Relaxed structures from a DFT study of these cases:
- a Si dangling bond (backed by three C) with added F near the interface of SiO2 on 4H-SiC(1-100)
- a Si dangling bond (backed by three C) near the interface of SiO2 on 4H-SiC(1-100)

They can include metastable forms and reference structures, such as a clean host or a free molecule. Learned potentials proposed many of the starting structures, and made any amorphous part.

A periodic cell (C80FH4O69Si112, charge -1), relaxed in HSE06:
266
Lattice="12.3112 0 0 0 10.0772 0 -0.1149 0.7693 25.09" pbc="T T T"
Si 7.63 5.167 0.195
Si 4.534 5.278 0.181
C 7.772 7.073 0.197
C 1.494 7.184 0.241
C 4.614 7.193 0.156
H 3.034 10.032 0.177
Si 1.484 5.294 0.322
Si 10.754 5.144 0.357
C 10.749 7.036 0.37
Si 6.103 2.692 1.144
Si 3.032 2.787 1.127
C 9.16 4.539 1.128
C 6.082 4.577 1.05
Si 3.06 7.762 1.135
Si 6.176 7.77 1.057
Si 12.3 2.647 1.169
Si 9.191 2.695 1.237
C 12.303 4.534 1.173
C 3.039 4.679 1.183
Si 9.221 7.755 1.207
Si 12.285 7.758 1.192
C 3.048 9.631 1.199
C 12.24 9.636 1.205
C 6.175 9.654 1.165
C 9.199 9.65 1.192
Si 4.598 0.211 2.023
C 1.534 2.085 2.032
C 4.556 2.105 1.998
Si 1.506 0.192 2.052
Si 7.67 0.187 2.101
Si 10.729 0.184 2.11
C 7.64 2.083 2.07
C 10.749 2.079 2.08
C 6.161 7.116 2.842
Si 6.112 5.215 2.881
Si 9.188 5.209 2.916
Si 12.286 5.198 2.948
C 3.056 7.138 2.909
C 9.216 7.105 2.949
C 12.289 7.098 2.944
Si 3.056 5.249 2.955
Si 1.52 2.705 3.819
Si 4.576 2.712 3.8
Si 7.655 2.705 3.833
Si 10.747 2.702 3.844
C 1.508 4.594 3.826
C 4.592 4.597 3.801
C 7.657 4.592 3.787
C 10.732 4.589 3.816
Si 1.519 7.74 3.829
Si 7.67 7.728 3.817
Si 10.753 7.728 3.843
Si 4.61 7.771 3.757
C 1.503 9.629 3.825
C 4.6 9.652 3.789
C 7.675 9.617 3.85
C 10.741 9.618 3.861
Si 3.054 0.18 4.697
Si 6.127 0.183 4.707
Si 9.207 0.178 4.742
Si 12.287 0.181 4.73
C 3.048 2.067 4.689
C 6.117 2.066 4.68
C 9.204 2.077 4.72
C 12.287 2.08 4.713
C 4.604 7.162 5.503
Si 1.492 5.207 5.608
Si 4.593 5.225 5.612
Si 7.678 5.207 5.578
Si 10.74 5.222 5.602
C 1.509 7.111 5.605
C 7.678 7.108 5.587
C 10.75 7.112 5.611
C 6.195 4.529 6.424
Si 3.029 2.685 6.465
Si 6.142 2.686 6.453
Si 9.212 2.704 6.498
Si 12.278 2.706 6.49
C 2.979 4.53 6.453
C 9.219 4.593 6.483
C 12.258 4.594 6.499
Si -0.027 7.735 6.506
Si 3.057 7.747 6.483
Si 6.142 7.748 6.474
Si 9.21 7.736 6.493
C -0.03 9.624 6.501
C 3.045 9.636 6.479
C 6.139 9.637 6.48
C 9.218 9.626 6.507
C 4.59 2.077 7.329
C 1.488 2.066 7.364
C 7.675 2.067 7.359
C 10.752 2.085 7.4
F 4.59 5.866 7.37
Si 1.503 10.259 7.383
Si 4.592 10.261 7.357
Si 7.679 10.26 7.378
Si 10.753 10.264 7.4
Si 6.104 5.227 8.223
Si 3.074 5.226 8.272
Si 9.206 5.228 8.266
Si 12.267 5.226 8.286
C 9.222 7.123 8.272
C 12.267 7.121 8.293
C 3 7.163 8.312
C 6.209 7.16 8.284
Si 1.486 2.702 9.127
Si 4.596 2.692 9.096
Si 7.667 2.712 9.121
C 7.662 4.594 9.1
C 4.598 9.622 9.129
Si 10.754 2.72 9.188
C 1.485 4.586 9.155
C 10.728 4.609 9.212
Si 4.625 7.738 9.152
Si 10.732 7.748 9.184
Si 1.486 7.766 9.173
Si 7.704 7.771 9.169
C 1.486 9.644 9.169
C 7.699 9.648 9.156
C 10.759 9.64 9.181
C 4.615 4.537 9.257
C 3.045 2.036 9.915
C 6.122 2.059 9.963
C 9.203 2.086 10.024
Si 3.056 10.226 10.008
Si 6.138 10.263 9.993
Si 9.224 10.286 10.049
C -0.018 2.104 10.114
Si -0.028 10.282 10.09
Si 7.65 5.234 10.839
Si 1.478 5.236 10.912
C 1.508 7.129 10.947
C 4.667 7.106 10.945
C 7.691 7.136 10.95
Si 4.648 5.204 11.002
Si 10.715 5.258 11.017
C 10.711 7.153 10.996
Si 3.031 2.702 11.602
Si 6.074 2.68 11.705
Si 9.211 2.691 11.789
C 3.019 4.588 11.759
C 9.12 4.569 11.788
Si 3.109 7.691 11.775
Si -0.035 7.762 11.816
Si 6.177 7.801 11.831
C 3.074 9.566 11.794
C 6.141 9.676 11.762
C 9.225 9.699 11.841
Si -0.014 2.757 11.923
C 6.218 4.55 11.872
C -0.051 4.652 11.933
Si 9.178 7.821 11.877
C -0.021 9.628 11.89
C 4.515 2.097 12.583
C 7.607 2.123 12.636
Si 4.592 10.283 12.64
C 1.613 2.052 12.652
C 10.735 2.092 12.716
Si 1.571 10.225 12.682
Si 7.65 10.335 12.665
Si 10.762 10.299 12.79
O 8.709 4.941 13.148
O 3.265 6.924 13.236
O 12.218 7.104 13.32
Si 2.969 5.335 13.45
Si 7.168 4.442 13.514
O 6.39 7.507 13.466
O 8.98 7.576 13.514
Si 0.071 5.509 13.612
H 10.665 2.483 13.739
O 2.119 2.524 13.936
O 7.329 2.833 13.879
H 4.631 9.838 14.049
Si 3.758 2.784 14.109
O 1.547 5.254 14.204
O 1.728 9.724 14.22
O 7.613 9.733 14.185
O 3.985 4.408 14.33
Si 7.661 8.107 14.327
O 10.823 9.844 14.372
O 11.382 5.093 14.814
O 6.642 5.113 14.855
O 4.192 2.093 15.481
O 2.794 7.752 15.749
Si 1.766 9.012 15.659
O 7.659 7.835 15.925
Si 11.189 9.425 15.892
O 0.242 8.542 15.969
Si 11.339 4.688 16.372
Si 6.11 5.165 16.369
O 11.02 3.104 16.464
O 5.082 6.418 16.457
O 9.964 8.686 16.613
O 2.293 10.105 16.747
O 11.51 0.626 16.809
Si 3.994 7.535 16.826
Si 4.201 2.846 16.909
O 5.485 3.796 16.96
O 2.957 3.857 17.11
O 0.451 4.93 17.146
O 10.134 5.454 17.108
O 4.634 9.031 17.087
Si 8.51 8.36 17.234
O 7.426 5.274 17.253
Si 11.697 2.043 17.476
O 0.935 2.428 17.719
Si 3.602 10.157 17.709
Si 1.533 3.928 17.843
O 4.193 1.575 17.921
Si 8.795 5.538 18.009
O 7.784 9.644 17.968
O 3.267 7.117 18.217
O 8.672 7.147 18.334
O 11.038 2.156 18.938
O 8.871 4.372 19.151
O 3.205 9.609 19.183
O 1.806 4.333 19.381
Si 8.015 10.211 19.503
Si 3.343 8.032 19.552
O 9.586 9.805 19.639
O 7.882 1.795 19.784
O 4.818 7.784 20.147
Si 8.546 3.26 20.316
O 11.704 8.187 20.353
Si 11.274 2.182 20.538
O 2.087 7.637 20.457
O 7.008 9.325 20.47
Si 10.673 9.392 20.756
Si 1.206 4.356 20.879
O 0.186 3.11 21.023
O 11.528 0.666 21.053
O 9.895 2.809 21.094
O 0.403 5.762 21.05
Si 0.621 7.369 21.07
Si 6.105 8.079 21.073
O 6.927 6.688 21.246
O 7.771 4.194 21.431
O 2.432 4.158 21.949
O 9.686 8.976 21.953
Si 7.795 5.657 22.166
O 9.236 6.434 22.341
O 5.481 8.358 22.526
O 0.636 7.915 22.573
Si 9.379 7.89 23.076
O 2.938 8.986 23.131
Si 2.742 4.518 23.501
Si 4.476 8.939 23.628
O 7.319 5.476 23.714
Si 1.41 8.801 23.66
O 0.764 10.308 23.697
O 4.979 10.499 23.746
O 4.093 5.424 23.756
O 7.655 0.9 23.875
O 10.496 0.867 23.908
O 1.458 5.431 23.908
O 8.007 8.233 23.911
H 10.69 5.507 24.033
O 10.652 8.113 24.054
Si 11.982 1.037 24.585
Si 6.181 1.119 24.571
Si 9.075 1.206 24.623
O 2.856 3.269 24.567
O -0.095 2.653 24.778
O 5.97 2.726 24.753
O 9.089 2.825 24.825

A periodic cell (C80FH4O69Si112, net moment 1 μB), relaxed in HSE06:
266
Lattice="12.3112 0 0 0 10.0772 0 -0.1149 0.7693 25.09" pbc="T T T"
Si 7.629 5.165 0.185
Si 4.533 5.279 0.173
C 7.778 7.071 0.189
C 1.494 7.185 0.239
C 4.616 7.194 0.153
H 3.036 10.032 0.174
Si 10.753 5.141 0.348
Si 1.485 5.294 0.316
C 10.748 7.033 0.363
C 6.082 4.579 1.049
Si 6.103 2.694 1.139
Si 3.033 2.788 1.121
C 9.16 4.54 1.126
Si 3.062 7.764 1.129
Si 6.176 7.774 1.054
Si 12.3 2.648 1.164
Si 9.191 2.695 1.233
C 12.303 4.535 1.171
C 3.04 4.681 1.182
Si 9.222 7.762 1.206
Si 12.287 7.763 1.188
C 3.049 9.633 1.197
C 12.24 9.639 1.202
C 6.177 9.656 1.162
C 9.2 9.654 1.189
Si 1.506 0.194 2.047
Si 4.598 0.213 2.017
C 1.535 2.087 2.03
C 4.556 2.107 1.997
Si 7.67 0.191 2.096
Si 10.73 0.188 2.106
C 7.64 2.085 2.069
C 10.749 2.081 2.078
C 6.162 7.118 2.84
Si 6.112 5.217 2.873
Si 9.188 5.211 2.908
Si 12.285 5.2 2.941
Si 3.055 5.251 2.948
C 3.057 7.14 2.907
C 9.217 7.106 2.946
C 12.288 7.099 2.941
Si 1.519 2.707 3.813
Si 4.575 2.713 3.795
Si 7.654 2.707 3.828
Si 10.746 2.704 3.839
C 1.508 4.596 3.825
C 4.593 4.599 3.801
C 7.657 4.595 3.786
C 10.732 4.591 3.815
Si 1.519 7.744 3.826
Si 7.669 7.734 3.815
Si 10.754 7.733 3.842
Si 4.61 7.775 3.754
C 1.504 9.631 3.822
C 7.676 9.621 3.849
C 4.601 9.655 3.787
C 10.741 9.621 3.859
Si 3.054 0.182 4.693
Si 6.126 0.186 4.704
Si 9.207 0.182 4.739
Si 12.286 0.184 4.727
C 3.048 2.069 4.688
C 6.117 2.07 4.68
C 9.204 2.08 4.719
C 12.287 2.082 4.712
C 4.606 7.163 5.501
Si 1.49 5.21 5.601
Si 4.591 5.229 5.603
Si 7.678 5.212 5.571
Si 10.739 5.226 5.595
C 1.509 7.113 5.604
C 7.68 7.111 5.586
C 10.75 7.114 5.61
Si 6.14 2.687 6.449
C 6.198 4.532 6.429
Si 3.027 2.686 6.46
Si 9.211 2.707 6.494
Si 12.277 2.707 6.485
C 2.98 4.532 6.453
C 9.219 4.595 6.485
C 12.259 4.596 6.5
Si -0.028 7.739 6.507
Si 9.21 7.742 6.495
Si 3.056 7.75 6.483
Si 6.141 7.754 6.476
C -0.03 9.627 6.5
C 3.046 9.638 6.477
C 6.14 9.641 6.48
C 9.218 9.629 6.507
C 4.59 2.08 7.331
C 1.489 2.067 7.364
C 7.676 2.071 7.36
C 10.753 2.087 7.4
F 4.592 5.867 7.372
Si 1.502 10.26 7.383
Si 4.59 10.263 7.358
Si 7.678 10.264 7.38
Si 10.753 10.267 7.401
Si 6.103 5.233 8.221
Si 3.074 5.229 8.267
Si 9.206 5.234 8.264
Si 12.267 5.23 8.283
C 9.223 7.126 8.273
C 12.267 7.122 8.293
C 3.001 7.163 8.311
C 6.213 7.163 8.284
Si 1.485 2.703 9.125
Si 4.594 2.693 9.097
Si 7.667 2.716 9.121
C 7.664 4.597 9.107
C 4.6 9.624 9.129
Si 10.754 2.722 9.185
C 1.487 4.587 9.156
C 10.729 4.61 9.215
Si 4.625 7.74 9.157
Si 1.486 7.767 9.178
Si 7.705 7.775 9.175
Si 10.732 7.752 9.189
C 1.488 9.644 9.168
C 10.76 9.642 9.182
C 7.701 9.652 9.157
C 4.618 4.538 9.26
C 3.045 2.036 9.918
C 6.124 2.062 9.967
C 9.204 2.088 10.025
Si 3.054 10.226 10.014
Si 6.137 10.264 9.999
C -0.017 2.104 10.114
Si -0.028 10.282 10.095
Si 9.225 10.288 10.055
Si 7.651 5.241 10.844
Si 1.479 5.239 10.915
C 1.508 7.13 10.948
C 4.669 7.109 10.946
Si 4.648 5.206 11.007
Si 10.717 5.262 11.018
C 7.692 7.14 10.951
C 10.711 7.154 10.997
Si 3.033 2.707 11.606
Si 6.071 2.683 11.709
Si 9.214 2.693 11.789
C 3.021 4.59 11.761
C 9.121 4.568 11.796
Si 3.107 7.692 11.781
Si -0.035 7.762 11.822
Si 6.178 7.803 11.839
C 3.075 9.568 11.795
C 6.141 9.678 11.765
C 9.227 9.701 11.844
Si -0.014 2.759 11.921
C 6.223 4.55 11.877
C -0.049 4.651 11.934
Si 9.177 7.823 11.885
C -0.02 9.629 11.891
C 4.515 2.097 12.586
C 7.61 2.122 12.645
Si 4.592 10.283 12.648
C 1.618 2.05 12.659
C 10.737 2.091 12.719
Si 1.569 10.222 12.693
Si 7.65 10.332 12.675
Si 10.763 10.297 12.801
O 8.714 4.941 13.151
O 3.267 6.925 13.237
O 12.217 7.102 13.322
Si 7.173 4.446 13.526
Si 2.97 5.337 13.457
O 6.391 7.504 13.468
O 8.978 7.574 13.516
Si 0.069 5.507 13.621
H 10.67 2.485 13.741
O 2.119 2.523 13.936
O 7.336 2.831 13.879
Si 3.759 2.786 14.119
H 4.63 9.838 14.055
O 1.548 5.251 14.204
O 1.731 9.716 14.223
O 7.611 9.729 14.189
O 3.989 4.409 14.328
Si 7.66 8.102 14.338
O 10.824 9.842 14.374
O 11.377 5.085 14.811
O 6.647 5.11 14.865
O 4.196 2.09 15.483
O 2.792 7.745 15.75
Si 1.764 9.005 15.668
O 7.657 7.827 15.931
Si 11.188 9.419 15.9
O 0.239 8.535 15.966
Si 11.334 4.68 16.374
Si 6.107 5.164 16.382
O 11.018 3.095 16.458
O 5.077 6.413 16.454
O 9.959 8.678 16.608
O 2.291 10.102 16.75
O 11.509 0.62 16.813
Si 3.991 7.53 16.832
Si 4.199 2.841 16.917
O 5.484 3.791 16.962
O 2.953 3.852 17.103
O 0.447 4.925 17.141
O 10.125 5.446 17.101
O 4.63 9.027 17.089
Si 8.51 8.355 17.242
O 7.419 5.275 17.267
Si 11.695 2.038 17.477
O 0.933 2.424 17.716
Si 3.599 10.151 17.715
Si 1.53 3.924 17.841
O 4.189 1.57 17.924
Si 8.795 5.534 18.015
O 7.782 9.639 17.967
O 3.263 7.11 18.221
O 8.678 7.143 18.34
O 11.035 2.156 18.937
O 8.877 4.368 19.155
O 3.2 9.602 19.187
O 1.803 4.332 19.377
Si 8.015 10.209 19.502
Si 3.34 8.026 19.556
O 9.586 9.801 19.634
O 7.882 1.791 19.783
O 4.817 7.78 20.151
Si 8.548 3.253 20.317
O 11.703 8.181 20.351
Si 11.274 2.178 20.538
O 2.087 7.63 20.466
O 7.009 9.322 20.47
Si 10.675 9.389 20.749
Si 1.203 4.351 20.875
O 0.186 3.105 21.024
O 11.529 0.66 21.05
O 9.894 2.801 21.099
O 0.4 5.756 21.054
Si 0.618 7.362 21.068
Si 6.107 8.076 21.068
O 6.93 6.686 21.245
O 7.771 4.187 21.432
O 2.432 4.154 21.945
O 9.688 8.975 21.95
Si 7.794 5.651 22.16
O 9.235 6.428 22.347
O 5.489 8.357 22.528
O 0.628 7.911 22.575
Si 9.377 7.888 23.066
O 2.94 8.981 23.129
Si 2.742 4.514 23.493
Si 4.479 8.939 23.619
O 7.315 5.473 23.711
Si 1.41 8.8 23.651
O 0.768 10.308 23.697
O 4.975 10.5 23.746
O 4.092 5.423 23.755
O 7.655 0.9 23.872
O 10.497 0.867 23.906
O 1.46 5.428 23.907
O 8.01 8.238 23.914
H 10.691 5.502 24.025
O 10.643 8.117 24.058
Si 11.984 1.039 24.577
Si 6.181 1.121 24.562
Si 9.075 1.208 24.614
O 2.857 3.269 24.565
O -0.094 2.654 24.776
O 5.97 2.728 24.752
O 9.088 2.827 24.823
